Relaxed structures from a DFT study of O on an outer site of N in free-standing monolayer MoSi2N4

They can include metastable forms and reference structures, such as a clean host or a free molecule. Learned potentials proposed many of the starting structures, and made any amorphous part.

A slab (Mo36N143OSi72, charge -1, net moment 2 μB), relaxed in HSE06:
252
Lattice="17.2989 0 0 -8.6494 14.9813 0 0 0 23" pbc="T T F"
N 1.442 0.832 8.027
N 4.327 0.832 8.03
N 7.209 0.833 8.037
N 10.091 0.833 8.039
N 12.973 0.833 8.037
N 15.855 0.832 8.03
N -0.001 3.331 8.03
N 2.884 3.331 8.03
N 5.767 3.33 8.037
N 8.65 3.33 8.041
N 11.532 3.33 8.041
N 14.415 3.33 8.037
N -1.442 5.827 8.037
N 1.442 5.829 8.032
N 4.326 5.827 8.037
N 7.208 5.826 8.04
N 10.091 5.826 8.041
N 12.974 5.826 8.04
N -2.884 8.323 8.039
N 0 8.324 8.036
N 2.883 8.324 8.035
N 5.767 8.323 8.038
N 8.65 8.322 8.04
N 11.532 8.322 8.04
N -4.324 10.819 8.037
N -1.441 10.819 8.036
N 1.441 10.82 8.035
N 4.324 10.819 8.035
N 7.207 10.819 8.036
N 10.091 10.818 8.036
N -5.765 13.315 8.029
N -2.881 13.315 8.032
N 0.001 13.317 8.036
N 2.882 13.317 8.036
N 5.764 13.315 8.032
N 8.648 13.315 8.029
Si -0.002 1.665 8.53
Si 2.885 1.666 8.53
Si 5.768 1.665 8.541
Si 8.65 1.665 8.546
Si 11.532 1.665 8.546
Si 14.414 1.665 8.541
Si -1.443 4.163 8.541
Si 1.442 4.164 8.533
Si 4.326 4.163 8.541
Si 7.209 4.162 8.547
Si 10.091 4.162 8.548
Si 12.973 4.162 8.547
Si -2.884 6.659 8.546
Si 0 6.66 8.541
Si 2.883 6.66 8.541
Si 5.767 6.659 8.545
Si 8.65 6.658 8.548
Si 11.532 6.658 8.548
Si -4.325 9.154 8.546
Si -1.442 9.155 8.543
Si 1.441 9.156 8.542
Si 4.325 9.155 8.543
Si 7.208 9.154 8.545
Si 10.091 9.154 8.546
Si -5.766 11.65 8.54
Si -2.882 11.651 8.541
Si 0 11.652 8.542
Si 2.883 11.652 8.542
Si 5.765 11.651 8.541
Si 8.649 11.65 8.54
Si -7.208 14.147 8.53
Si -4.323 14.148 8.533
Si -1.44 14.149 8.541
Si 1.441 14.149 8.544
Si 4.323 14.149 8.541
Si 7.206 14.148 8.533
N -0.004 1.667 10.261
N 2.887 1.667 10.261
N 5.768 1.667 10.272
N 8.65 1.666 10.276
N 11.532 1.666 10.276
N 14.414 1.666 10.272
N -1.444 4.162 10.272
N 1.442 4.166 10.264
N 4.327 4.162 10.272
N 7.208 4.162 10.277
N 10.091 4.162 10.278
N 12.974 4.162 10.277
N -2.884 6.658 10.276
N -0.001 6.66 10.272
N 2.884 6.66 10.272
N 5.767 6.658 10.276
N 8.65 6.658 10.278
N 11.532 6.658 10.278
N -4.325 9.154 10.276
N -1.442 9.155 10.273
N 1.441 9.156 10.272
N 4.325 9.155 10.273
N 7.209 9.154 10.275
N 10.091 9.155 10.277
N -5.767 11.65 10.272
N -2.882 11.651 10.272
N 0 11.652 10.272
N 2.883 11.652 10.272
N 5.765 11.651 10.271
N 8.65 11.65 10.271
N -7.208 14.145 10.261
N -4.321 14.147 10.264
N -1.44 14.149 10.272
N 1.442 14.149 10.274
N 4.323 14.149 10.272
N 7.204 14.147 10.264
Mo 5.768 0 11.497
Mo 8.65 0 11.502
Mo 11.532 0 11.502
Mo 14.414 -0.001 11.497
Mo -1.444 2.498 11.498
Mo 1.442 2.502 11.48
Mo 4.327 2.498 11.498
Mo 7.209 2.497 11.504
Mo 10.091 2.497 11.506
Mo 12.973 2.497 11.505
Mo -2.883 4.994 11.504
Mo -0.001 4.996 11.497
Mo 2.884 4.996 11.497
Mo 5.767 4.995 11.504
Mo 8.65 4.994 11.506
Mo 11.532 4.994 11.506
Mo -4.325 7.491 11.505
Mo -1.442 7.491 11.502
Mo 1.442 7.492 11.5
Mo 4.325 7.491 11.502
Mo 7.208 7.491 11.505
Mo 10.091 7.491 11.506
Mo -5.766 9.987 11.504
Mo -2.883 9.987 11.502
Mo 0 9.988 11.501
Mo 2.883 9.988 11.501
Mo 5.766 9.987 11.501
Mo 8.649 9.987 11.503
Mo -7.208 12.482 11.497
Mo -4.323 12.483 11.497
Mo -1.441 12.484 11.5
Mo 1.442 12.484 11.501
Mo 4.324 12.484 11.5
Mo 7.206 12.483 11.496
Mo -5.762 14.979 11.48
Mo 8.645 14.979 11.48
N 0.019 1.654 12.713
N 2.864 1.654 12.713
N 5.762 1.662 12.731
N 8.649 1.663 12.733
N 11.534 1.663 12.733
N 14.42 1.661 12.731
N -1.437 4.159 12.731
N 1.442 4.158 12.72
N 4.32 4.16 12.731
N 7.206 4.161 12.734
N 10.091 4.161 12.735
N 12.976 4.161 12.734
N -2.882 6.658 12.733
N 0.001 6.658 12.728
N 2.883 6.658 12.728
N 5.765 6.658 12.733
N 8.649 6.659 12.735
N 11.533 6.659 12.735
N -4.324 9.157 12.733
N -1.441 9.156 12.73
N 1.442 9.155 12.729
N 4.324 9.156 12.73
N 7.207 9.157 12.732
N 10.091 9.157 12.733
N -5.766 11.657 12.73
N -2.884 11.653 12.728
N 0 11.652 12.729
N 2.883 11.652 12.729
N 5.767 11.653 12.728
N 8.649 11.657 12.73
N -1.443 14.149 12.728
N 1.441 14.148 12.73
N 4.326 14.149 12.728
N -7.208 14.171 12.713
N -4.328 14.151 12.72
N 7.211 14.151 12.719
Si -0.057 1.698 14.399
Si 2.942 1.699 14.398
Si 1.442 4.171 14.439
Si -7.208 14.082 14.398
Si -4.317 14.144 14.439
Si 7.199 14.145 14.439
Si 5.776 1.668 14.456
Si 8.651 1.665 14.461
Si 11.531 1.665 14.461
Si 14.406 1.667 14.456
Si -1.449 4.168 14.456
Si 4.333 4.169 14.456
Si 7.211 4.163 14.461
Si 10.091 4.162 14.463
Si 12.971 4.163 14.461
Si -2.884 6.66 14.46
Si -0.001 6.661 14.455
Si 2.884 6.662 14.455
Si 5.767 6.66 14.46
Si 8.65 6.658 14.462
Si 11.532 6.658 14.463
Si -4.324 9.153 14.46
Si -1.441 9.156 14.458
Si 1.442 9.156 14.457
Si 4.324 9.156 14.457
Si 7.207 9.154 14.46
Si 10.091 9.152 14.46
Si -5.764 11.642 14.455
Si 8.647 11.643 14.455
Si -2.881 11.65 14.454
Si 0.001 11.652 14.457
Si 2.882 11.652 14.457
Si 5.764 11.65 14.454
Si -1.439 14.148 14.455
Si 1.442 14.149 14.458
Si 4.322 14.148 14.455
O 1.442 0.833 14.886
N 4.308 0.831 14.965
N 7.205 0.831 14.971
N 10.091 0.831 14.971
N 12.977 0.831 14.971
N 15.873 0.831 14.965
N 0.01 3.316 14.965
N 2.874 3.317 14.965
N 5.764 3.327 14.971
N 8.649 3.328 14.972
N 11.534 3.328 14.972
N 14.419 3.327 14.971
N -1.439 5.824 14.97
N 1.442 5.822 14.964
N 4.322 5.824 14.97
N 7.207 5.826 14.972
N 10.091 5.826 14.973
N 12.975 5.826 14.972
N -2.882 8.323 14.97
N 0.001 8.322 14.967
N 2.883 8.322 14.967
N 5.765 8.324 14.97
N 8.649 8.324 14.972
N 11.533 8.324 14.972
N -4.325 10.823 14.97
N -1.442 10.821 14.967
N 1.441 10.82 14.967
N 4.325 10.821 14.967
N 7.208 10.823 14.97
N 10.091 10.823 14.97
N -5.773 13.331 14.965
N -2.887 13.319 14.964
N -0.001 13.317 14.967
N 2.884 13.317 14.967
N 5.77 13.319 14.964
N 8.656 13.332 14.964

A slab (Mo36N143OSi72, charge +1), relaxed in rev-vdW-DF2:
252
Lattice="17.4158 0 0 -8.7079 15.0825 0 0 0 23" pbc="T T F"
N 1.451 0.838 8.006
N 4.356 0.838 8.009
N 7.258 0.838 8.016
N 10.159 0.839 8.018
N 13.061 0.838 8.016
N 15.962 0.838 8.009
N -0.001 3.353 8.009
N 2.904 3.353 8.009
N 5.806 3.352 8.016
N 8.708 3.352 8.019
N 11.61 3.352 8.019
N 14.512 3.352 8.016
N -1.452 5.866 8.016
N 1.451 5.868 8.012
N 4.355 5.866 8.016
N 7.257 5.865 8.019
N 10.159 5.865 8.02
N 13.061 5.865 8.019
N -2.903 8.379 8.018
N 0 8.38 8.015
N 2.903 8.38 8.015
N 5.806 8.379 8.018
N 8.708 8.378 8.019
N 11.61 8.378 8.019
N -4.354 10.892 8.016
N -1.451 10.892 8.015
N 1.451 10.893 8.015
N 4.354 10.892 8.015
N 7.256 10.892 8.016
N 10.159 10.892 8.015
N -5.804 13.405 8.008
N -2.901 13.406 8.011
N 0.001 13.407 8.015
N 2.902 13.407 8.015
N 5.803 13.406 8.011
N 8.707 13.405 8.008
Si -0.001 1.677 8.495
Si 2.904 1.677 8.495
Si 5.807 1.676 8.506
Si 8.709 1.677 8.512
Si 11.61 1.677 8.511
Si 14.511 1.676 8.506
Si -1.453 4.191 8.506
Si 1.451 4.192 8.499
Si 4.355 4.191 8.506
Si 7.258 4.19 8.512
Si 10.159 4.19 8.513
Si 13.061 4.19 8.512
Si -2.904 6.704 8.511
Si 0 6.705 8.508
Si 2.903 6.705 8.507
Si 5.806 6.704 8.511
Si 8.708 6.703 8.513
Si 11.61 6.703 8.513
Si -4.354 9.216 8.511
Si -1.451 9.217 8.51
Si 1.451 9.217 8.509
Si 4.354 9.217 8.51
Si 7.257 9.216 8.511
Si 10.159 9.216 8.512
Si -5.805 11.729 8.505
Si -2.902 11.73 8.507
Si 0 11.731 8.509
Si 2.902 11.731 8.509
Si 5.804 11.73 8.507
Si 8.708 11.729 8.505
Si -7.257 14.243 8.495
Si -4.352 14.243 8.499
Si -1.45 14.244 8.507
Si 1.451 14.245 8.51
Si 4.353 14.244 8.507
Si 7.254 14.243 8.498
N -0.003 1.678 10.244
N 2.906 1.678 10.244
N 1.451 4.192 10.248
N -7.257 14.241 10.244
N -4.352 14.243 10.247
N 7.254 14.243 10.247
N 5.805 1.678 10.255
N 8.708 1.677 10.259
N 11.611 1.677 10.259
N 14.513 1.678 10.255
N -1.453 4.188 10.255
N 4.356 4.188 10.255
N 7.257 4.19 10.26
N 10.159 4.19 10.261
N 13.062 4.19 10.26
N -2.904 6.702 10.259
N -0.001 6.703 10.255
N 2.903 6.703 10.255
N 5.806 6.702 10.259
N 8.708 6.703 10.261
N 11.61 6.703 10.26
N -4.355 9.216 10.259
N -1.452 9.217 10.257
N 1.451 9.217 10.256
N 4.355 9.217 10.257
N 7.258 9.216 10.259
N 10.159 9.217 10.259
N -5.807 11.73 10.255
N -2.903 11.73 10.255
N 0 11.731 10.256
N 2.903 11.731 10.256
N 5.806 11.73 10.254
N 8.71 11.73 10.255
N -1.451 14.245 10.255
N 1.451 14.246 10.257
N 4.353 14.245 10.255
Mo 5.806 0 11.497
Mo 8.708 0 11.502
Mo 11.61 0 11.502
Mo 14.512 0 11.497
Mo -1.452 2.514 11.499
Mo 1.451 2.517 11.483
Mo 4.355 2.514 11.499
Mo 7.257 2.514 11.505
Mo 10.159 2.514 11.505
Mo 13.062 2.514 11.505
Mo -2.903 5.027 11.505
Mo 0 5.028 11.498
Mo 2.903 5.028 11.498
Mo 5.805 5.027 11.505
Mo 8.708 5.027 11.506
Mo 11.611 5.027 11.506
Mo -4.354 7.541 11.505
Mo -1.452 7.541 11.502
Mo 1.451 7.541 11.5
Mo 4.354 7.541 11.502
Mo 7.257 7.541 11.505
Mo 10.159 7.541 11.506
Mo -5.805 10.055 11.504
Mo -2.903 10.055 11.502
Mo 0 10.055 11.501
Mo 2.903 10.055 11.501
Mo 5.806 10.055 11.502
Mo 8.708 10.055 11.504
Mo -7.257 12.567 11.498
Mo -4.354 12.568 11.497
Mo -1.451 12.569 11.5
Mo 1.451 12.569 11.501
Mo 4.354 12.569 11.5
Mo 7.256 12.568 11.497
Mo -5.802 15.081 11.482
Mo 8.705 15.081 11.482
N 0.02 1.664 12.734
N 2.883 1.664 12.734
N 5.801 1.673 12.749
N 11.612 1.675 12.75
N 14.518 1.673 12.749
N -1.447 4.187 12.749
N 1.451 4.185 12.739
N 4.35 4.187 12.749
N 0 6.701 12.746
N 2.902 6.701 12.746
N -4.354 9.219 12.75
N -1.451 9.217 12.747
N 1.451 9.217 12.746
N 4.354 9.217 12.747
N 7.257 9.219 12.75
N -5.805 11.736 12.748
N -2.904 11.732 12.745
N 0 11.731 12.746
N 2.903 11.731 12.746
N 5.807 11.732 12.745
N 8.708 11.736 12.748
N -4.358 14.247 12.738
N -1.453 14.245 12.746
N 1.451 14.245 12.747
N 4.356 14.245 12.746
N 7.261 14.247 12.738
N -7.257 14.267 12.733
N 8.707 1.675 12.75
N 7.255 4.189 12.751
N 10.159 4.189 12.752
N 13.063 4.189 12.751
N -2.901 6.703 12.75
N 5.804 6.703 12.75
N 8.708 6.704 12.752
N 11.611 6.704 12.752
N 10.159 9.219 12.751
Si -0.059 1.71 14.436
Si 2.962 1.71 14.436
Si -7.257 14.176 14.436
Si 5.816 1.679 14.491
Si 8.71 1.676 14.495
Si 11.608 1.676 14.495
Si 14.503 1.679 14.491
Si -1.459 4.197 14.492
Si 1.451 4.199 14.475
Si 4.362 4.197 14.492
Si 7.26 4.191 14.496
Si 10.159 4.19 14.497
Si 13.059 4.191 14.496
Si -2.904 6.705 14.495
Si -0.001 6.706 14.49
Si 2.903 6.706 14.49
Si 5.807 6.705 14.495
Si 8.708 6.703 14.497
Si 11.61 6.703 14.497
Si -4.353 9.215 14.494
Si -1.451 9.217 14.492
Si 1.451 9.218 14.491
Si 4.354 9.217 14.492
Si 7.256 9.215 14.494
Si 10.159 9.213 14.495
Si -5.803 11.72 14.491
Si -2.9 11.729 14.489
Si 0.001 11.73 14.491
Si 2.902 11.73 14.491
Si 5.803 11.729 14.489
Si 8.706 11.72 14.491
Si -4.346 14.24 14.475
Si -1.448 14.243 14.489
Si 1.451 14.244 14.492
Si 4.351 14.243 14.489
Si 7.249 14.239 14.475
O 1.452 0.837 14.922
N 4.34 0.836 14.988
N 7.255 0.836 14.992
N 10.159 0.837 14.991
N 13.064 0.836 14.992
N 15.979 0.836 14.988
N 0.009 3.341 14.988
N 2.894 3.34 14.989
N 5.803 3.35 14.993
N 8.707 3.351 14.993
N 11.611 3.351 14.993
N 14.516 3.35 14.993
N -1.449 5.864 14.992
N 1.451 5.861 14.986
N 4.352 5.864 14.992
N 7.256 5.865 14.993
N 10.159 5.865 14.994
N 13.063 5.865 14.993
N -2.902 8.38 14.991
N 0.001 8.379 14.988
N 2.902 8.379 14.988
N 5.805 8.38 14.991
N 8.707 8.38 14.993
N 11.611 8.38 14.993
N -4.354 10.896 14.992
N -1.452 10.894 14.988
N 1.451 10.893 14.988
N 4.354 10.894 14.988
N 7.257 10.896 14.991
N 10.159 10.896 14.993
N -5.811 13.42 14.988
N -2.906 13.409 14.986
N -0.001 13.406 14.988
N 2.904 13.406 14.988
N 5.809 13.408 14.986
N 8.713 13.42 14.988

A slab (Mo36N143OSi72, net moment 1 μB), relaxed in rev-vdW-DF2:
252
Lattice="17.4158 0 0 -8.7079 15.0825 0 0 0 23" pbc="T T F"
N 1.451 0.838 8.004
N 4.356 0.838 8.006
N 7.258 0.838 8.013
N 10.159 0.838 8.015
N 13.061 0.838 8.013
N 15.962 0.838 8.006
N -0.001 3.354 8.006
N 2.904 3.354 8.006
N 5.807 3.352 8.013
N 8.708 3.352 8.016
N 11.61 3.352 8.016
N 14.512 3.352 8.013
N -1.452 5.866 8.013
N 1.451 5.868 8.009
N 4.355 5.866 8.013
N 7.257 5.865 8.016
N 10.159 5.865 8.017
N 13.061 5.865 8.016
N -2.903 8.379 8.015
N 0 8.38 8.012
N 2.903 8.38 8.012
N 5.806 8.379 8.015
N 8.708 8.379 8.016
N 11.61 8.379 8.016
N -4.354 10.892 8.014
N -1.451 10.892 8.012
N 1.451 10.893 8.012
N 4.353 10.892 8.012
N 7.257 10.892 8.013
N 10.159 10.891 8.013
N -5.804 13.405 8.006
N -2.9 13.405 8.009
N 0.001 13.407 8.012
N 2.902 13.407 8.012
N 5.803 13.405 8.009
N 8.707 13.405 8.006
Si -0.001 1.677 8.501
Si 2.904 1.677 8.501
Si 5.807 1.676 8.512
Si 8.709 1.677 8.517
Si 11.61 1.677 8.517
Si 14.511 1.676 8.511
Si -1.453 4.191 8.512
Si 1.451 4.192 8.504
Si 4.355 4.191 8.512
Si 7.258 4.19 8.517
Si 10.159 4.19 8.519
Si 13.061 4.19 8.517
Si -2.904 6.704 8.517
Si 0 6.705 8.513
Si 2.903 6.705 8.513
Si 5.806 6.704 8.517
Si 8.708 6.703 8.519
Si 11.61 6.703 8.519
Si -4.354 9.216 8.517
Si -1.451 9.217 8.515
Si 1.451 9.218 8.514
Si 4.354 9.217 8.515
Si 7.257 9.216 8.517
Si 10.159 9.216 8.518
Si -5.805 11.729 8.511
Si -2.901 11.73 8.513
Si 0.001 11.731 8.514
Si 2.902 11.731 8.514
Si 5.804 11.73 8.513
Si 8.708 11.729 8.511
Si -7.256 14.243 8.501
Si -4.352 14.243 8.504
Si -1.45 14.244 8.512
Si 1.451 14.245 8.515
Si 4.352 14.244 8.512
Si 7.254 14.243 8.504
N -0.002 1.679 10.245
N 2.905 1.679 10.245
N 1.451 4.192 10.248
N -7.256 14.239 10.246
N -4.349 14.243 10.249
N 7.252 14.244 10.249
N 5.806 1.676 10.256
N 8.709 1.678 10.26
N 11.609 1.678 10.26
N 14.512 1.676 10.256
N -1.455 4.19 10.257
N 4.357 4.19 10.257
N 7.256 4.191 10.261
N 10.159 4.188 10.262
N 13.063 4.19 10.261
N -2.904 6.701 10.26
N 0.001 6.705 10.256
N 2.902 6.705 10.256
N 5.806 6.701 10.26
N 8.71 6.704 10.262
N 11.609 6.704 10.262
N -4.354 9.217 10.26
N -1.453 9.218 10.258
N 1.451 9.216 10.257
N 4.356 9.217 10.258
N 7.257 9.217 10.26
N 10.159 9.215 10.262
N -5.808 11.73 10.256
N -2.902 11.729 10.256
N 0.001 11.732 10.257
N 2.901 11.732 10.257
N 5.805 11.729 10.256
N 8.711 11.73 10.256
N -1.451 14.246 10.256
N 1.451 14.244 10.258
N 4.354 14.246 10.256
Mo 5.807 0 11.497
Mo 8.708 0 11.502
Mo 11.61 0 11.502
Mo 14.511 0 11.497
Mo -1.453 2.514 11.498
Mo 1.451 2.518 11.482
Mo 4.356 2.514 11.499
Mo 7.257 2.514 11.504
Mo 10.159 2.514 11.505
Mo 13.062 2.514 11.504
Mo -2.903 5.028 11.504
Mo 0 5.029 11.497
Mo 2.903 5.029 11.497
Mo 5.805 5.028 11.504
Mo 8.708 5.027 11.506
Mo 11.61 5.027 11.506
Mo -4.354 7.541 11.505
Mo -1.452 7.542 11.502
Mo 1.451 7.542 11.5
Mo 4.354 7.542 11.502
Mo 7.257 7.541 11.505
Mo 10.159 7.541 11.506
Mo -5.805 10.055 11.505
Mo -2.902 10.055 11.502
Mo 0 10.055 11.501
Mo 2.903 10.055 11.501
Mo 5.805 10.055 11.502
Mo 8.708 10.055 11.504
Mo -7.256 12.567 11.498
Mo -4.353 12.568 11.497
Mo -1.451 12.569 11.5
Mo 1.451 12.569 11.501
Mo 4.353 12.569 11.5
Mo 7.256 12.568 11.497
Mo -5.802 15.081 11.482
Mo 8.705 15.081 11.481
N 0.021 1.665 12.73
N 2.881 1.666 12.73
N 5.801 1.671 12.747
N 8.708 1.675 12.748
N 11.61 1.676 12.748
N 14.517 1.671 12.747
N -1.448 4.188 12.746
N 1.451 4.184 12.736
N 4.351 4.188 12.747
N 7.254 4.19 12.75
N 13.065 4.189 12.75
N -2.901 6.702 12.748
N 0.002 6.703 12.744
N 2.901 6.703 12.744
N 5.804 6.701 12.748
N -4.352 9.219 12.748
N -1.452 9.218 12.746
N 1.451 9.216 12.745
N 4.355 9.218 12.746
N 7.255 9.219 12.748
N 10.159 9.217 12.75
N -5.806 11.737 12.747
N -2.904 11.731 12.744
N 0.001 11.732 12.745
N 2.902 11.732 12.744
N 5.806 11.731 12.744
N 8.709 11.736 12.747
N -4.356 14.247 12.736
N -1.454 14.246 12.744
N 1.451 14.243 12.746
N 4.356 14.246 12.744
N 7.259 14.248 12.736
N -7.256 14.266 12.73
N 10.159 4.188 12.75
N 8.709 6.704 12.75
N 11.61 6.704 12.75
Si -0.06 1.711 14.429
Si 2.962 1.711 14.429
Si -7.256 14.176 14.429
Si 5.816 1.679 14.485
Si 8.71 1.676 14.489
Si 11.608 1.676 14.489
Si 14.502 1.679 14.485
Si -1.46 4.197 14.485
Si 1.452 4.199 14.469
Si 4.362 4.197 14.485
Si 7.26 4.191 14.49
Si 10.159 4.19 14.491
Si 13.058 4.192 14.49
Si -2.904 6.705 14.489
Si 0 6.707 14.484
Si 2.903 6.706 14.484
Si 5.807 6.705 14.489
Si 8.708 6.703 14.491
Si 11.61 6.703 14.491
Si -4.353 9.215 14.489
Si -1.451 9.218 14.487
Si 1.451 9.218 14.486
Si 4.353 9.217 14.487
Si 7.256 9.215 14.489
Si 10.159 9.213 14.49
Si -5.803 11.72 14.485
Si -2.9 11.729 14.484
Si 0.001 11.731 14.485
Si 2.902 11.731 14.485
Si 5.802 11.729 14.483
Si 8.706 11.72 14.485
Si -4.346 14.24 14.469
Si -1.448 14.244 14.484
Si 1.451 14.244 14.486
Si 4.351 14.244 14.484
Si 7.248 14.24 14.469
O 1.452 0.838 14.923
N 4.34 0.836 14.99
N 7.255 0.836 14.995
N 10.159 0.837 14.994
N 13.064 0.837 14.994
N 15.978 0.837 14.99
N 0.009 3.341 14.99
N 2.894 3.341 14.99
N 5.803 3.35 14.996
N 8.707 3.351 14.996
N 11.611 3.351 14.996
N 14.515 3.35 14.995
N -1.449 5.864 14.994
N 1.452 5.861 14.988
N 4.351 5.864 14.994
N 7.256 5.865 14.996
N 10.159 5.865 14.996
N 13.063 5.865 14.996
N -2.902 8.38 14.994
N 0 8.379 14.991
N 2.902 8.379 14.991
N 5.804 8.379 14.994
N 8.707 8.38 14.996
N 11.611 8.38 14.996
N -4.354 10.896 14.994
N -1.452 10.894 14.991
N 1.451 10.893 14.991
N 4.354 10.894 14.991
N 7.256 10.896 14.994
N 10.16 10.895 14.995
N -5.81 13.42 14.989
N -2.906 13.409 14.988
N -0.001 13.407 14.991
N 2.903 13.407 14.991
N 5.808 13.409 14.988
N 8.713 13.42 14.99
